Relaxed crystal structures

Ga7Ru(BF4)8 (P1), relaxed in r2SCAN:
{"group": "P1", "cell": {"a": 9.462, "b": 10.278, "c": 9.593, "alpha": 91.23, "beta": 108.74, "gamma": 124.93}, "sites": [["Ru", "1a", 0.0742, 0.0867, 1.0184], ["Ga", "1a", -0.042, -0.012, 0.4852], ["Ga", "1a", -0.0309, 0.5229, -0.0152], ["Ga", "1a", 0.0162, 0.5045, 0.4625], ["Ga", "1a", 0.5357, -0.0364, -0.0282], ["Ga", "1a", 0.4908, -0.0186, 0.5006], ["Ga", "1a", 0.3778, 0.3841, -0.004], ["Ga", "1a", 0.5682, 0.5023, 0.5175], ["B", "1a", 0.0619, 0.2803, 0.2596], ["B", "1a", -0.0276, 0.2827, 0.7334], ["B", "1a", -0.0002, 0.7819, 0.2543], ["B", "1a", 0.0529, 0.7892, 0.7786], ["B", "1a", 0.5079, 0.1958, 0.2381], ["B", "1a", 0.4614, 0.2309, 0.7518], ["B", "1a", 0.4742, 0.7419, 0.2598], ["B", "1a", 0.5984, 0.7546, 0.7449], ["F", "1a", 0.2158, 0.3706, 0.4], ["F", "1a", 0.1152, 0.3286, 0.138], ["F", "1a", 0.3646, 0.2049, 0.2412], ["F", "1a", -0.0196, 0.1121, 0.2372], ["F", "1a", 0.1629, 0.4163, 0.8153], ["F", "1a", -0.0664, 0.2432, 0.5784], ["F", "1a", 0.3192, 0.2311, 0.7694], ["F", "1a", -0.0687, 0.1461, 0.7915], ["F", "1a", 0.1686, 0.8817, 0.3879], ["F", "1a", 0.0332, 0.8313, 0.1273], ["F", "1a", 0.3474, 0.7289, 0.3174], ["F", "1a", -0.0693, 0.6168, 0.2388], ["F", "1a", 0.0947, 0.9363, 0.8437], ["F", "1a", 0.0099, 0.7691, 0.6236], ["F", "1a", 0.4659, 0.7828, 0.7319], ["F", "1a", 0.2082, 0.7882, 0.8527], ["F", "1a", 0.6778, 0.3222, 0.3618], ["F", "1a", 0.5247, 0.2147, 0.1007], ["F", "1a", 0.9284, 0.3042, 0.2561], ["F", "1a", 0.4608, 0.0431, 0.2564], ["F", "1a", 0.6364, 0.3664, 0.8623], ["F", "1a", 0.453, 0.244, 0.6048], ["F", "1a", 0.8598, 0.3249, 0.7486], ["F", "1a", 0.4337, 0.0847, 0.7698], ["F", "1a", 0.6492, 0.9015, 0.3324], ["F", "1a", 0.4042, 0.7229, 0.1028], ["F", "1a", 0.8669, 0.7964, 0.2711], ["F", "1a", 0.5, 0.6245, 0.2926], ["F", "1a", 0.7483, 0.8472, 0.8897], ["F", "1a", 0.6638, 0.8013, 0.6295], ["F", "1a", 0.8978, 0.6551, 0.8007], ["F", "1a", 0.5131, 0.5868, 0.7285]]}

Ga7Ru(BF4)8 (P1), relaxed in r2SCAN0:
{"group": "P1", "cell": {"a": 9.477, "b": 10.336, "c": 9.641, "alpha": 91.08, "beta": 108.76, "gamma": 124.88}, "sites": [["Ru", "1a", 0.0717, 0.0807, 1.0197], ["Ga", "1a", -0.0416, -0.0106, 0.4896], ["Ga", "1a", -0.0336, 0.5206, -0.013], ["Ga", "1a", 0.0162, 0.504, 0.4623], ["Ga", "1a", 0.5365, -0.0364, -0.0277], ["Ga", "1a", 0.4908, -0.0167, 0.5009], ["Ga", "1a", 0.3823, 0.39, -0.0005], ["Ga", "1a", 0.5669, 0.4999, 0.517], ["B", "1a", 0.0644, 0.2784, 0.2614], ["B", "1a", -0.0259, 0.2821, 0.7383], ["B", "1a", 0, 0.7825, 0.2581], ["B", "1a", 0.0574, 0.7894, 0.7813], ["B", "1a", 0.5091, 0.1946, 0.2357], ["B", "1a", 0.4614, 0.2332, 0.7556], ["B", "1a", 0.4746, 0.7439, 0.2635], ["B", "1a", 0.5989, 0.755, 0.7412], ["F", "1a", 0.218, 0.3661, 0.3996], ["F", "1a", 0.1178, 0.3227, 0.1409], ["F", "1a", 0.3675, 0.2041, 0.2377], ["F", "1a", -0.0221, 0.1121, 0.2412], ["F", "1a", 0.1635, 0.4134, 0.8187], ["F", "1a", -0.0649, 0.2449, 0.5853], ["F", "1a", 0.3225, 0.2323, 0.779], ["F", "1a", -0.0655, 0.1476, 0.7954], ["F", "1a", 0.1693, 0.8798, 0.3879], ["F", "1a", 0.0302, 0.831, 0.1315], ["F", "1a", 0.3513, 0.7341, 0.3216], ["F", "1a", -0.0698, 0.6195, 0.2423], ["F", "1a", 0.0946, 0.932, 0.846], ["F", "1a", 0.0148, 0.7707, 0.6284], ["F", "1a", 0.4668, 0.7819, 0.726], ["F", "1a", 0.2143, 0.7922, 0.8541], ["F", "1a", 0.6777, 0.3195, 0.3566], ["F", "1a", 0.5254, 0.212, 0.0995], ["F", "1a", 0.9376, 0.3091, 0.2582], ["F", "1a", 0.4629, 0.0444, 0.2558], ["F", "1a", 0.6365, 0.3691, 0.8602], ["F", "1a", 0.4451, 0.2442, 0.6086], ["F", "1a", 0.8642, 0.3247, 0.7558], ["F", "1a", 0.4391, 0.0912, 0.7745], ["F", "1a", 0.6492, 0.8997, 0.3344], ["F", "1a", 0.4048, 0.7255, 0.1087], ["F", "1a", 0.8714, 0.799, 0.2784], ["F", "1a", 0.4969, 0.626, 0.2955], ["F", "1a", 0.7447, 0.8446, 0.885], ["F", "1a", 0.6672, 0.8028, 0.6292], ["F", "1a", 0.906, 0.6549, 0.8034], ["F", "1a", 0.5147, 0.5892, 0.7241]]}

FeGa8(BF3)(BF4)7 (P1), relaxed in r2SCAN:
{"group": "P1", "cell": {"a": 9.42, "b": 11.57, "c": 9.285, "alpha": 90.96, "beta": 106.32, "gamma": 128.41}, "sites": [["Ga", "1a", 0, 0, 0], ["Ga", "1a", 0.0536, 0.0017, 0.4953], ["Ga", "1a", 0.0563, 0.5033, -0.0861], ["Ga", "1a", -0.0158, 0.407, 0.4797], ["Ga", "1a", 0.4887, 0.0033, 0.0279], ["Ga", "1a", 0.6545, 0.1349, 0.487], ["Ga", "1a", 0.615, 0.5457, 0.0143], ["Ga", "1a", 0.435, 0.4969, 0.5529], ["B", "1a", 0.1124, 0.3767, 0.2724], ["B", "1a", 0.0951, 0.2483, 0.7864], ["B", "1a", 0.1213, 0.816, 0.3156], ["B", "1a", -0.0106, 0.7875, 0.7648], ["B", "1a", 0.5683, 0.305, 0.2133], ["B", "1a", 0.5684, 0.2333, 0.7771], ["B", "1a", 0.5595, 0.7423, 0.2532], ["B", "1a", 0.4871, 0.7857, 0.7707], ["Fe", "1a", 0.262, 0.6067, 0.4075], ["F", "1a", 0.0361, 0.3797, 0.119], ["F", "1a", 0.5637, 0.4241, 0.2098], ["F", "1a", 0.239, 0.3489, 0.2801], ["F", "1a", 0.259, 0.3518, 0.9203], ["F", "1a", 0.1359, 0.2884, 0.6533], ["F", "1a", 0.4061, 0.2201, 0.7418], ["F", "1a", 0.0331, 0.1008, 0.7837], ["F", "1a", 0.2501, 0.9529, 0.4347], ["F", "1a", 0.1718, 0.8391, 0.1872], ["F", "1a", 0.3904, 0.7222, 0.2469], ["F", "1a", 0.129, 0.7066, 0.3747], ["F", "1a", 0.1727, 0.9031, 0.8843], ["F", "1a", 0.0037, 0.8164, 0.6211], ["F", "1a", 0.3532, 0.7905, 0.7988], ["F", "1a", -0.0723, 0.6453, 0.7701], ["F", "1a", 0.7602, 0.3654, 0.2405], ["F", "1a", 0.4436, 0.1972, 0.0693], ["F", "1a", 0.9511, 0.2482, 0.3042], ["F", "1a", 0.5104, 0.2362, 0.3307], ["F", "1a", 0.7272, 0.3598, 0.9023], ["F", "1a", 0.6269, 0.2558, 0.6474], ["F", "1a", 0.9436, 0.2447, 0.788], ["F", "1a", 0.5283, 0.1004, 0.8121], ["F", "1a", 0.6961, 0.8839, 0.2348], ["F", "1a", 0.4943, 0.6269, 0.1315], ["F", "1a", 0.9325, 0.7643, 0.2793], ["F", "1a", 0.6299, 0.7241, 0.3966], ["F", "1a", 0.6771, 0.9151, 0.8654], ["F", "1a", 0.4677, 0.7864, 0.6119], ["F", "1a", 0.857, 0.8008, 0.7895], ["F", "1a", 0.4508, 0.653, 0.796]]}

MnGa7(BF4)8 (P1), relaxed in r2SCAN:
{"group": "P1", "cell": {"a": 9.499, "b": 8.993, "c": 11.453, "alpha": 94.94, "beta": 126.69, "gamma": 108.4}, "sites": [["Mn", "1a", -0.022, 0.0756, 0.9661], ["Ga", "1a", 0.0233, 0.0025, 0.5], ["Ga", "1a", 0.0133, 0.3982, -0.053], ["Ga", "1a", -0.0303, 0.58, 0.4407], ["Ga", "1a", 0.5335, -0.0097, 0.0432], ["Ga", "1a", 0.5046, -0.0416, 0.4706], ["Ga", "1a", 0.5838, 0.5, 0.0038], ["Ga", "1a", 0.5397, 0.4874, 0.5434], ["B", "1a", 0.0629, 0.3211, 0.2736], ["B", "1a", -0.0186, 0.3244, 0.6465], ["B", "1a", -0.0069, 0.8179, 0.1662], ["B", "1a", 0.0565, 0.8419, 0.7797], ["B", "1a", 0.4695, 0.2204, 0.2563], ["B", "1a", 0.4813, 0.2099, 0.7363], ["B", "1a", 0.4756, 0.7031, 0.2305], ["B", "1a", 0.5027, 0.7335, 0.7737], ["F", "1a", 0.1921, 0.3042, 0.4163], ["F", "1a", 0.1692, 0.4509, 0.258], ["F", "1a", 0.4066, 0.2468, 0.337], ["F", "1a", -0.0385, 0.1682, 0.1505], ["F", "1a", 0.1452, 0.3959, 0.8056], ["F", "1a", 0.0309, 0.407, 0.5665], ["F", "1a", 0.3267, 0.2462, 0.6984], ["F", "1a", -0.0703, 0.1527, 0.5903], ["F", "1a", 0.1685, 0.8884, 0.3244], ["F", "1a", 0.0358, 0.9019, 0.0832], ["F", "1a", 0.3561, 0.7603, 0.2345], ["F", "1a", -0.0703, 0.6469, 0.1065], ["F", "1a", 0.2049, 0.8335, 0.9208], ["F", "1a", 0.1455, 0.9703, 0.7492], ["F", "1a", 0.413, 0.7522, 0.8321], ["F", "1a", -0.0564, 0.6898, 0.6592], ["F", "1a", 0.6236, 0.3682, 0.3002], ["F", "1a", 0.3069, 0.1656, 0.0943], ["F", "1a", 0.9228, 0.3526, 0.2673], ["F", "1a", 0.5293, 0.0951, 0.2872], ["F", "1a", 0.6391, 0.2907, 0.8981], ["F", "1a", 0.5429, 0.2737, 0.658], ["F", "1a", 0.8214, 0.3348, 0.6167], ["F", "1a", 0.4129, 0.038, 0.6903], ["F", "1a", 0.6408, 0.7358, 0.3821], ["F", "1a", 0.5374, 0.7882, 0.1587], ["F", "1a", 0.8456, 0.8395, 0.1514], ["F", "1a", 0.3665, 0.531, 0.1421], ["F", "1a", 0.6702, 0.8879, 0.8405], ["F", "1a", 0.3719, 0.6847, 0.6125], ["F", "1a", 0.9345, 0.8832, 0.7957], ["F", "1a", 0.5675, 0.6108, 0.8174]]}

Ga7Re(BF4)8 (P1), relaxed in r2SCAN:
{"group": "P1", "cell": {"a": 8.931, "b": 11.197, "c": 8.905, "alpha": 92.14, "beta": 102.96, "gamma": 125.73}, "sites": [["Re", "1a", -0.061, -0.0403, 1.0082], ["Ga", "1a", 0, 0.0178, 0.4781], ["Ga", "1a", 0.0073, 0.5261, -0.0219], ["Ga", "1a", -0.0625, 0.4558, 0.4871], ["Ga", "1a", 0.5017, 0.0246, -0.0249], ["Ga", "1a", 0.4396, -0.0425, 0.4859], ["Ga", "1a", 0.4295, 0.4543, -0.0234], ["Ga", "1a", 0.5031, 0.5232, 0.4799], ["B", "1a", 0.0185, 0.2682, 0.2556], ["B", "1a", -0.0341, 0.2097, 0.7511], ["B", "1a", -0.031, 0.7091, 0.2578], ["B", "1a", 0.0218, 0.77, 0.7489], ["B", "1a", 0.4706, 0.2125, 0.2559], ["B", "1a", 0.5245, 0.2714, 0.7543], ["B", "1a", 0.5154, 0.7646, 0.2552], ["B", "1a", 0.455, 0.7062, 0.75], ["F", "1a", 0.1666, 0.3469, 0.4027], ["F", "1a", 0.0962, 0.2804, 0.1341], ["F", "1a", 0.3296, 0.1931, 0.3153], ["F", "1a", -0.1078, 0.1157, 0.2638], ["F", "1a", 0.1254, 0.3636, 0.7824], ["F", "1a", -0.1124, 0.153, 0.587], ["F", "1a", 0.4159, 0.3266, 0.7328], ["F", "1a", 0.0366, 0.1321, 0.8174], ["F", "1a", 0.132, 0.862, 0.2923], ["F", "1a", -0.1044, 0.6547, 0.0931], ["F", "1a", 0.4085, 0.8209, 0.2373], ["F", "1a", 0.0324, 0.6274, 0.3254], ["F", "1a", 0.1653, 0.8559, 0.8986], ["F", "1a", 0.1082, 0.7869, 0.633], ["F", "1a", 0.3157, 0.6856, 0.8126], ["F", "1a", -0.0941, 0.6178, 0.7615], ["F", "1a", 0.6309, 0.3655, 0.2915], ["F", "1a", 0.397, 0.1595, 0.0907], ["F", "1a", 0.9166, 0.3285, 0.2334], ["F", "1a", 0.5353, 0.1307, 0.3212], ["F", "1a", 0.6717, 0.3523, 0.9019], ["F", "1a", 0.6029, 0.2877, 0.6332], ["F", "1a", 0.8283, 0.1915, 0.8143], ["F", "1a", 0.4034, 0.1184, 0.7627], ["F", "1a", 0.6662, 0.8457, 0.4014], ["F", "1a", 0.5901, 0.7804, 0.1314], ["F", "1a", 0.8297, 0.6935, 0.3164], ["F", "1a", 0.3957, 0.6121, 0.264], ["F", "1a", 0.6128, 0.8593, 0.7822], ["F", "1a", 0.3782, 0.65, 0.5856], ["F", "1a", 0.9078, 0.8191, 0.7175], ["F", "1a", 0.5249, 0.6272, 0.8161]]}

Ga7Re(BF4)8 (P1), relaxed in HSEsol:
{"group": "P1", "cell": {"a": 11.857, "b": 9.184, "c": 11.898, "alpha": 89.77, "beta": 123.73, "gamma": 127.07}, "sites": [["Re", "1a", -0.0746, -0.1016, 1.0238], ["Ga", "1a", 0.0439, 0.045, 0.5395], ["Ga", "1a", 0.0381, 0.5228, 0.0083], ["Ga", "1a", -0.1029, 0.4115, 0.5074], ["Ga", "1a", 0.5356, 0.0427, 0.0178], ["Ga", "1a", 0.4106, -0.0955, 0.5073], ["Ga", "1a", 0.417, 0.4173, 0.031], ["Ga", "1a", 0.6707, 0.6738, 0.7123], ["B", "1a", -0.0063, 0.25, 0.2289], ["B", "1a", -0.0799, 0.1953, 0.7392], ["B", "1a", -0.0726, 0.7021, 0.2664], ["B", "1a", 0.0203, 0.783, 0.7444], ["B", "1a", 0.3957, 0.1562, 0.2382], ["B", "1a", 0.5061, 0.2541, 0.7596], ["B", "1a", 0.5042, 0.7858, 0.2367], ["B", "1a", 0.4033, 0.6883, 0.7354], ["F", "1a", 0.1675, 0.439, 0.3613], ["F", "1a", -0.0636, 0.2682, 0.0952], ["F", "1a", 0.267, 0.1721, 0.1986], ["F", "1a", 0.0131, 0.1113, 0.221], ["F", "1a", 0.045, 0.2949, 0.9014], ["F", "1a", 0.0236, 0.3216, 0.7013], ["F", "1a", 0.35, 0.1598, 0.747], ["F", "1a", -0.1498, 0.0019, 0.6842], ["F", "1a", 0.0526, 0.842, 0.4217], ["F", "1a", 0.0257, 0.8036, 0.2168], ["F", "1a", 0.3497, 0.6687, 0.2291], ["F", "1a", -0.1179, 0.5228, 0.2517], ["F", "1a", 0.1544, 0.9856, 0.8584], ["F", "1a", -0.0582, 0.7716, 0.5986], ["F", "1a", 0.2286, 0.6306, 0.6301], ["F", "1a", 0.1065, 0.7142, 0.7744], ["F", "1a", 0.5173, 0.2168, 0.3931], ["F", "1a", 0.5056, 0.2916, 0.2066], ["F", "1a", 0.8453, 0.1539, 0.2259], ["F", "1a", 0.2829, -0.0493, 0.1453], ["F", "1a", 0.6813, 0.4214, 0.9083], ["F", "1a", 0.4829, 0.3223, 0.6505], ["F", "1a", 0.7654, 0.1729, 0.6732], ["F", "1a", 0.5041, 0.1059, 0.7272], ["F", "1a", 0.6583, 0.9879, 0.3593], ["F", "1a", 0.4326, 0.7858, 0.0946], ["F", "1a", 0.76, 0.6602, 0.1749], ["F", "1a", 0.5636, 0.688, 0.2526], ["F", "1a", 0.5008, 0.8028, 0.8879], ["F", "1a", 0.5219, 0.8188, 0.708], ["F", "1a", 0.866, 0.6461, 0.7362], ["F", "1a", 0.3715, 0.5158, 0.7172]]}

Ga7Ti(BF4)8 (P1), relaxed in r2SCAN:
{"group": "P1", "cell": {"a": 10.255, "b": 11.279, "c": 9.536, "alpha": 94.67, "beta": 109.53, "gamma": 128.94}, "sites": [["Ti", "1a", -0.0058, -0.029, 0.9901], ["Ga", "1a", 0, -0.0026, 0.5269], ["Ga", "1a", -0.0019, 0.5234, 0.048], ["Ga", "1a", -0.2569, 0.205, 0.4262], ["Ga", "1a", 0.474, -0.0328, -0.1529], ["Ga", "1a", 0.5005, 0.009, 0.5628], ["Ga", "1a", 0.4983, 0.5623, -0.0249], ["Ga", "1a", 0.5699, 0.5154, 0.4426], ["B", "1a", 0, 0.1422, 0.2304], ["B", "1a", -0.0049, 0.2249, 0.8107], ["B", "1a", 0.0045, 0.7897, 0.2569], ["B", "1a", 0.0082, 0.7317, 0.77], ["B", "1a", 0.4664, 0.2567, 0.1209], ["B", "1a", 0.5079, 0.3189, 0.7055], ["B", "1a", 0.4843, 0.7838, 0.1918], ["B", "1a", 0.5202, 0.7286, 0.6732], ["F", "1a", 0.0747, 0.1823, 0.3968], ["F", "1a", 0.1495, 0.205, 0.1904], ["F", "1a", 0.4317, 0.3549, 0.0817], ["F", "1a", -0.1317, -0.0336, 0.1466], ["F", "1a", 0.152, 0.384, 0.9302], ["F", "1a", -0.0159, 0.2216, 0.6599], ["F", "1a", 0.3328, 0.2175, 0.7099], ["F", "1a", 0.0172, 0.1163, 0.8472], ["F", "1a", 0.1385, 0.9435, 0.3881], ["F", "1a", -0.0052, 0.8177, 0.1121], ["F", "1a", 0.33, 0.7298, 0.2175], ["F", "1a", 0.0671, 0.709, 0.2757], ["F", "1a", 0.0958, 0.7273, 0.9133], ["F", "1a", 0.1446, 0.8384, 0.7242], ["F", "1a", 0.3828, 0.7105, 0.6977], ["F", "1a", -0.1412, 0.5744, 0.6463], ["F", "1a", 0.5549, 0.3057, 0.2895], ["F", "1a", 0.5729, 0.2624, 0.0604], ["F", "1a", 0.917, 0.1989, 0.1765], ["F", "1a", 0.2809, 0.0876, 0.0521], ["F", "1a", 0.6399, 0.4766, 0.8249], ["F", "1a", 0.4648, 0.3215, 0.5495], ["F", "1a", 0.8251, 0.1675, 0.8028], ["F", "1a", 0.5841, 0.2488, 0.7301], ["F", "1a", 0.649, 0.9514, 0.2996], ["F", "1a", 0.4341, 0.7665, 0.0324], ["F", "1a", 0.8236, 0.693, 0.2428], ["F", "1a", 0.525, 0.6883, 0.2244], ["F", "1a", 0.6912, 0.825, 0.8303], ["F", "1a", 0.5687, 0.8148, 0.5748], ["F", "1a", 0.9295, 0.7967, 0.7932], ["F", "1a", 0.4553, 0.5748, 0.6113]]}

NiGa7(BF4)8 (P1), relaxed in r2SCAN:
{"group": "P1", "cell": {"a": 10.671, "b": 9.665, "c": 10.439, "alpha": 88.73, "beta": 121.26, "gamma": 124.19}, "sites": [["Ni", "1a", 0.0194, 0.0103, 0.9905], ["Ga", "1a", -0.0055, -0.0045, 0.4713], ["Ga", "1a", 0.026, 0.5352, 0], ["Ga", "1a", 0.0367, 0.5042, 0.5007], ["Ga", "1a", 0.5088, -0.0198, -0.0144], ["Ga", "1a", 0.4833, -0.0449, 0.4776], ["Ga", "1a", 0.4748, 0.4282, -0.0383], ["Ga", "1a", 0.5321, 0.477, 0.5031], ["B", "1a", 0.0131, 0.2809, 0.2619], ["B", "1a", -0.0089, 0.2493, 0.7723], ["B", "1a", -0.0173, 0.7723, 0.22], ["B", "1a", 0.034, 0.7755, 0.7143], ["B", "1a", 0.4693, 0.1875, 0.2018], ["B", "1a", 0.5, 0.2296, 0.7321], ["B", "1a", 0.5125, 0.7505, 0.2616], ["B", "1a", 0.5749, 0.7447, 0.753], ["F", "1a", 0.1664, 0.4521, 0.3907], ["F", "1a", -0.0407, 0.2999, 0.1132], ["F", "1a", 0.3113, 0.1839, 0.1214], ["F", "1a", 0.0653, 0.1745, 0.2831], ["F", "1a", 0.1167, 0.399, 0.9151], ["F", "1a", 0.0433, 0.2966, 0.671], ["F", "1a", 0.3364, 0.2158, 0.6421], ["F", "1a", -0.0021, 0.1121, 0.8114], ["F", "1a", 0.1023, 0.905, 0.3732], ["F", "1a", 0.039, 0.8542, 0.126], ["F", "1a", 0.3336, 0.6436, 0.2318], ["F", "1a", -0.0012, 0.6391, 0.2358], ["F", "1a", 0.1688, 0.9628, 0.7925], ["F", "1a", -0.0394, 0.7285, 0.5504], ["F", "1a", 0.4202, 0.7113, 0.7352], ["F", "1a", 0.1218, 0.7004, 0.7881], ["F", "1a", 0.5666, 0.2517, 0.3683], ["F", "1a", 0.591, 0.3048, 0.1641], ["F", "1a", 0.8575, 0.2007, 0.2675], ["F", "1a", 0.405, 0.014, 0.147], ["F", "1a", 0.6044, 0.3262, 0.8975], ["F", "1a", 0.6134, 0.3272, 0.6823], ["F", "1a", 0.8038, 0.1864, 0.6936], ["F", "1a", 0.4494, 0.0605, 0.7096], ["F", "1a", 0.6327, 0.9197, 0.3843], ["F", "1a", 0.4884, 0.7741, 0.1197], ["F", "1a", 0.7924, 0.6976, 0.1448], ["F", "1a", 0.5919, 0.6673, 0.3112], ["F", "1a", 0.7466, 0.8944, 0.8999], ["F", "1a", 0.5766, 0.7857, 0.6236], ["F", "1a", 0.881, 0.7032, 0.7202], ["F", "1a", 0.5647, 0.5944, 0.7578]]}

CuGa8(BF4)7F4 (P1), relaxed in r2SCAN:
{"group": "P1", "cell": {"a": 10.277, "b": 9.718, "c": 10.678, "alpha": 89.35, "beta": 123.08, "gamma": 119.78}, "sites": [["Ga", "1a", 0, 0, 0], ["Ga", "1a", 0.0158, 0.0376, 0.4695], ["Ga", "1a", 0.0415, 0.555, 0.0339], ["Ga", "1a", 0.0505, 0.5026, 0.4942], ["Ga", "1a", 0.6012, 0.0936, 0.0159], ["Ga", "1a", 0.5955, 0.0811, 0.5362], ["Ga", "1a", 0.5403, 0.5324, -0.0104], ["Ga", "1a", 0.4885, 0.4966, 0.4516], ["Cu", "1a", 0.1507, 0.3791, 0.2838], ["B", "1a", 0.0762, 0.2041, 0.7648], ["B", "1a", 0.0698, 0.8167, 0.312], ["B", "1a", -0.0642, 0.6562, 0.7272], ["B", "1a", 0.4934, 0.3037, 0.2204], ["B", "1a", 0.5528, 0.3048, 0.7376], ["B", "1a", 0.5669, 0.7848, 0.2531], ["B", "1a", 0.5182, 0.8054, 0.746], ["F", "1a", 0.1792, 0.5559, 0.3905], ["F", "1a", 0.1161, 0.2077, 0.1637], ["F", "1a", 0.4039, 0.372, 0.1208], ["F", "1a", 0.0972, 0.2319, 0.4315], ["F", "1a", 0.2178, 0.3733, 0.8009], ["F", "1a", -0.0526, 0.1223, 0.5911], ["F", "1a", 0.4058, 0.2497, 0.7461], ["F", "1a", 0.1535, 0.118, 0.8314], ["F", "1a", 0.2648, 0.9235, 0.4373], ["F", "1a", 0.0337, 0.7538, 0.1715], ["F", "1a", 0.4775, 0.8335, 0.2803], ["F", "1a", -0.0269, 0.6874, 0.3495], ["F", "1a", 0.0466, 0.746, 0.89], ["F", "1a", 0.0187, 0.7371, 0.6608], ["F", "1a", 0.3461, 0.7804, 0.6855], ["F", "1a", -0.1158, 0.4925, 0.7079], ["F", "1a", 0.5833, 0.398, 0.384], ["F", "1a", 0.6368, 0.3308, 0.2182], ["F", "1a", 0.8705, 0.2783, 0.1239], ["F", "1a", 0.3653, 0.1351, 0.1866], ["F", "1a", 0.7147, 0.4645, 0.8586], ["F", "1a", 0.4927, 0.3169, 0.585], ["F", "1a", 0.9695, 0.2008, 0.8071], ["F", "1a", 0.6014, 0.1903, 0.7575], ["F", "1a", 0.7387, 0.9383, 0.2861], ["F", "1a", 0.4525, 0.6843, 0.0955], ["F", "1a", 0.9957, 0.9177, 0.2825], ["F", "1a", 0.6352, 0.7084, 0.3591], ["F", "1a", 0.6595, 0.9222, 0.906], ["F", "1a", 0.579, 0.8752, 0.6557], ["F", "1a", 0.7558, 0.6475, 0.6469], ["F", "1a", 0.4991, 0.6529, 0.7436]]}
